Relaxed structures: Pnma MoO3(100) on P42/ncm AuBr(001)

5 cells of MoO3(100) on 4 of AuBr(001), with [012] along [100]; the film is strained by +1.5% and −4.1% in the plane and +0.9% along its normal. The learned potential PET-MAD placed the film on the substrate, for up to three pairs of terminations. DFT then relaxed up to 6 Å on each side of the interface, with the rest of the substrate held and the rest of the film rigid, and the same atoms of each slab alone.

The interface (24 Au, 24 Br, 30 Mo and 90 O atoms), relaxed in r2SCAN+rVV10:
168
Lattice="8.3673 0 0 0 8.3673 0 0 0 53.76" pbc="T T F"
Br 0.002 2.089 7.208
Br 4.186 2.089 7.208
Br 0.002 6.273 7.208
Br 4.186 6.273 7.208
Au 1.048 1.041 9.201
Au 5.231 1.041 9.201
Au 3.141 3.131 9.203
Au 7.325 3.131 9.203
Au 1.048 5.225 9.201
Au 5.231 5.225 9.201
Au 3.141 7.314 9.203
Au 7.325 7.314 9.203
Br 2.095 4.176 11.187
Br 6.278 4.176 11.187
Br 2.095 8.36 11.187
Br 6.278 8.36 11.187
Br 0 2.092 13.49
Br 4.184 2.092 13.49
Br 0 6.276 13.49
Br 4.184 6.276 13.49
Au 3.138 1.046 15.476
Au 7.321 1.046 15.476
Au 1.046 3.138 15.476
Au 5.23 3.138 15.476
Au 3.138 5.23 15.476
Au 7.321 5.23 15.476
Au 1.046 7.321 15.476
Au 5.23 7.321 15.476
Br 2.092 0 17.462
Br 6.276 0 17.462
Br 2.092 4.184 17.462
Br 6.276 4.184 17.462
Br 4.213 2.065 19.735
Br 8.342 2.122 19.736
Br 4.2 6.26 19.78
Br 8.35 6.298 19.783
Au 1.025 1.058 21.702
Au 3.16 3.128 21.701
Au 1.057 5.226 21.737
Au 3.131 7.331 21.736
Au 5.236 1.046 21.752
Au 7.321 3.149 21.751
Au 5.247 5.228 21.775
Au 7.308 7.333 21.779
Br 2.047 0.023 23.687
Br 2.143 4.165 23.686
Br 6.242 0.01 23.758
Br 6.316 4.19 23.754
O 8.082 1.399 26.476
O 4.706 3.051 26.481
O 1.344 4.777 26.509
O 6.403 6.404 26.489
O 3.079 8.064 26.506
Mo 8.129 1.368 28.145
Mo 4.778 3.039 28.149
Mo 1.427 4.72 28.176
Mo 6.451 6.387 28.159
Mo 3.113 8.06 28.175
O 1.363 0.616 28.448
O 6.381 2.289 28.441
O 3.03 3.961 28.446
O 8.049 5.641 28.483
O 4.715 7.308 28.481
O 7.165 8.161 28.648
O 3.817 1.463 28.667
O 0.465 3.137 28.661
O 5.485 4.807 28.65
O 2.143 6.487 28.678
O 8.016 1.457 30.593
O 4.669 3.132 30.591
O 1.322 4.804 30.591
O 6.343 6.478 30.595
O 2.995 8.153 30.594
O 5.46 0.672 30.782
O 2.112 2.346 30.782
O 7.132 4.016 30.781
O 3.785 5.69 30.784
O 0.437 7.365 30.782
Mo 3.648 1.508 31.094
Mo 0.298 3.175 31.093
Mo 5.321 4.852 31.094
Mo 1.973 6.526 31.093
Mo 6.993 8.199 31.094
O 3.712 1.471 32.76
O 0.365 3.144 32.76
O 5.385 4.818 32.76
O 2.038 6.491 32.76
O 7.059 8.165 32.76
O 1.195 0.625 33.348
O 6.216 2.299 33.348
O 2.869 3.972 33.348
O 7.889 5.646 33.348
O 4.542 7.319 33.348
Mo 1.125 0.656 35.018
Mo 6.145 2.329 35.018
Mo 2.798 4.003 35.018
Mo 7.819 5.676 35.018
Mo 4.472 7.35 35.018
O 7.893 1.353 35.319
O 4.546 3.026 35.319
O 1.199 4.7 35.319
O 6.22 6.373 35.319
O 2.873 8.047 35.319
O 5.457 0.525 35.522
O 2.11 2.199 35.522
O 7.13 3.872 35.522
O 3.784 5.546 35.522
O 0.437 7.219 35.522
O 1.289 0.538 37.435
O 6.309 2.211 37.435
O 2.962 3.885 37.435
O 7.982 5.558 37.435
O 4.636 7.232 37.435
O 3.87 1.375 37.639
O 0.523 3.048 37.639
O 5.543 4.721 37.639
O 2.196 6.395 37.639
O 7.216 8.068 37.639
Mo 5.626 0.417 37.941
Mo 2.279 2.09 37.941
Mo 7.3 3.764 37.941
Mo 3.953 5.437 37.941
Mo 0.606 7.111 37.941
O 5.559 0.453 39.611
O 2.212 2.127 39.611
O 7.232 3.8 39.611
O 3.885 5.474 39.611
O 0.538 7.147 39.611
O 8.064 1.281 40.224
O 4.717 2.954 40.224
O 1.37 4.628 40.224
O 6.391 6.301 40.224
O 3.044 7.975 40.224
Mo 8.122 1.252 41.892
Mo 4.775 2.925 41.892
Mo 1.428 4.599 41.892
Mo 6.448 6.272 41.892
Mo 3.101 7.946 41.892
O 1.323 0.474 42.207
O 6.343 2.147 42.207
O 2.996 3.821 42.207
O 8.016 5.494 42.207
O 4.67 7.167 42.207
O 3.783 1.335 42.383
O 0.436 3.009 42.383
O 5.456 4.682 42.383
O 2.109 6.356 42.383
O 7.13 8.029 42.383
O 7.992 1.321 44.334
O 4.645 2.995 44.334
O 1.298 4.668 44.334
O 6.319 6.342 44.334
O 2.972 8.015 44.334
O 5.419 0.498 44.532
O 2.072 2.171 44.532
O 7.092 3.845 44.532
O 3.745 5.518 44.532
O 0.399 7.192 44.532
Mo 3.664 1.43 44.842
Mo 0.318 3.104 44.842
Mo 5.338 4.777 44.842
Mo 1.991 6.45 44.842
Mo 7.011 8.124 44.842
O 3.729 1.404 46.504
O 0.383 3.078 46.504
O 5.403 4.751 46.504
O 2.056 6.425 46.504
O 7.076 8.098 46.504

The strained slab of Pnma MoO3(100) alone (30 Mo and 90 O atoms), relaxed in r2SCAN+rVV10:
120
Lattice="8.3673 0 0 0 8.3673 0 0 0 33.6" pbc="T T F"
O 8.071 1.384 6.841
O 4.723 3.058 6.841
O 1.377 4.731 6.841
O 6.396 6.405 6.841
O 3.05 8.078 6.841
Mo 8.133 1.359 8.503
Mo 4.787 3.033 8.503
Mo 1.44 4.706 8.503
Mo 6.46 6.38 8.503
Mo 3.113 8.053 8.503
O 1.378 0.657 8.815
O 6.399 2.331 8.816
O 3.052 4.005 8.816
O 8.072 5.678 8.816
O 4.725 7.352 8.816
O 3.815 1.49 9.01
O 0.467 3.164 9.01
O 5.489 4.837 9.01
O 2.141 6.511 9.01
O 7.161 8.184 9.01
O 8.018 1.481 10.953
O 4.672 3.154 10.953
O 1.325 4.828 10.953
O 6.346 6.501 10.953
O 2.999 8.174 10.953
O 5.469 0.702 11.143
O 2.122 2.376 11.143
O 7.142 4.049 11.143
O 3.796 5.723 11.143
O 0.448 7.395 11.143
Mo 3.646 1.51 11.456
Mo 0.299 3.183 11.456
Mo 5.319 4.857 11.456
Mo 1.972 6.53 11.456
Mo 6.993 8.204 11.456
O 3.712 1.476 13.123
O 0.365 3.149 13.123
O 5.385 4.823 13.123
O 2.038 6.496 13.123
O 7.059 8.17 13.123
O 1.195 0.63 13.711
O 6.216 2.303 13.711
O 2.869 3.977 13.711
O 7.889 5.65 13.711
O 4.542 7.324 13.711
Mo 1.125 0.661 15.38
Mo 6.145 2.334 15.38
Mo 2.798 4.008 15.38
Mo 7.819 5.681 15.38
Mo 4.472 7.355 15.38
O 7.893 1.358 15.681
O 4.546 3.031 15.681
O 1.199 4.705 15.681
O 6.22 6.378 15.681
O 2.873 8.052 15.681
O 5.457 0.53 15.884
O 2.11 2.204 15.884
O 7.13 3.877 15.884
O 3.784 5.551 15.884
O 0.437 7.224 15.884
O 1.289 0.543 17.798
O 6.309 2.216 17.798
O 2.962 3.89 17.798
O 7.982 5.563 17.798
O 4.636 7.237 17.798
O 3.87 1.379 18.002
O 0.523 3.053 18.002
O 5.543 4.726 18.002
O 2.196 6.4 18.002
O 7.216 8.073 18.002
Mo 5.626 0.422 18.304
Mo 2.279 2.095 18.304
Mo 7.3 3.768 18.304
Mo 3.953 5.442 18.304
Mo 0.606 7.115 18.304
O 5.559 0.458 19.973
O 2.212 2.131 19.973
O 7.232 3.805 19.973
O 3.885 5.479 19.973
O 0.538 7.152 19.973
O 8.064 1.286 20.587
O 4.717 2.959 20.587
O 1.37 4.632 20.587
O 6.391 6.306 20.587
O 3.044 7.979 20.587
Mo 8.122 1.257 22.255
Mo 4.775 2.93 22.255
Mo 1.428 4.604 22.255
Mo 6.448 6.277 22.255
Mo 3.101 7.951 22.255
O 1.323 0.478 22.57
O 6.343 2.152 22.57
O 2.996 3.825 22.57
O 8.016 5.499 22.57
O 4.67 7.172 22.57
O 3.783 1.34 22.746
O 0.436 3.014 22.746
O 5.456 4.687 22.746
O 2.109 6.36 22.746
O 7.13 8.034 22.746
O 7.992 1.326 24.697
O 4.645 3 24.697
O 1.298 4.673 24.697
O 6.319 6.347 24.697
O 2.972 8.02 24.697
O 5.419 0.503 24.895
O 2.072 2.176 24.895
O 7.092 3.85 24.895
O 3.745 5.523 24.895
O 0.399 7.197 24.895
Mo 3.664 1.435 25.205
Mo 0.318 3.108 25.205
Mo 5.338 4.782 25.205
Mo 1.991 6.455 25.205
Mo 7.011 8.129 25.205
O 3.729 1.409 26.866
O 0.383 3.082 26.866
O 5.403 4.756 26.866
O 2.056 6.429 26.866
O 7.076 8.103 26.866
